Relaxed crystal structures

CaMnO2 (Pmmn), relaxed in r2SCAN+U:
{"group": "Pmmn", "origin": 2, "cell": {"a": 3.248, "b": 4.674, "c": 6.484}, "sites": [["Mn", "2a", 0.25, 0.25, 0.621], ["Ca", "2a", 0.25, 0.25, 0.1341], ["O", "2b", 0.25, 0.75, 0.1345], ["O", "2b", 0.25, 0.75, 0.6089]]}

CaMnO2 (P21/m), relaxed in r2SCAN+U:
{"group": "P2_1/m", "cell": {"a": 6.488, "b": 3.257, "c": 9.841, "beta": 108.93}, "sites": [["Mn", "2e", 0.687, 0.75, 0.6224], ["Mn", "2e", 0.9426, 0.75, 0.1278], ["Ca", "2e", 0.189, 0.75, 0.626], ["Ca", "2e", 0.4254, 0.75, 0.1239], ["O", "2e", 0.8284, 0.75, 0.8743], ["O", "2e", 0.3062, 0.75, 0.8747], ["O", "2e", 0.0714, 0.75, 0.3724], ["O", "2e", 0.5523, 0.75, 0.3784]]}

CaMgO2 (P21/m), no spin, relaxed in r2SCAN+U:
{"group": "P2_1/m", "cell": {"a": 6.392, "b": 3.163, "c": 9.683, "beta": 109.43}, "sites": [["Mg", "2e", 0.6853, 0.75, 0.6218], ["Mg", "2e", 0.9487, 0.75, 0.1287], ["Ca", "2e", 0.1873, 0.75, 0.6253], ["Ca", "2e", 0.4264, 0.75, 0.1246], ["O", "2e", 0.8328, 0.75, 0.8742], ["O", "2e", 0.293, 0.75, 0.8745], ["O", "2e", 0.0799, 0.75, 0.3686], ["O", "2e", 0.5475, 0.75, 0.3824]]}

CaMnO2 (P42/mmc), relaxed in r2SCAN+U:
{"group": "P4_2/mmc", "cell": {"a": 6.491, "c": 4.674}, "sites": [["Mn", "4j", 0.2426, 0, 0], ["Ca", "4m", 0.2433, 0.5, 0], ["O", "4l", 0.2363, 0, 0.5], ["O", "4k", 0.2381, 0.5, 0.5]]}

CaMnO2 (Pmmn), relaxed in PBEsol:
{"group": "Pmmn", "origin": 2, "cell": {"a": 3.204, "b": 4.646, "c": 6.403}, "sites": [["Mn", "2a", 0.25, 0.25, 0.6203], ["Ca", "2a", 0.25, 0.25, 0.1357], ["O", "2b", 0.25, 0.75, 0.1351], ["O", "2b", 0.25, 0.75, 0.6048]]}
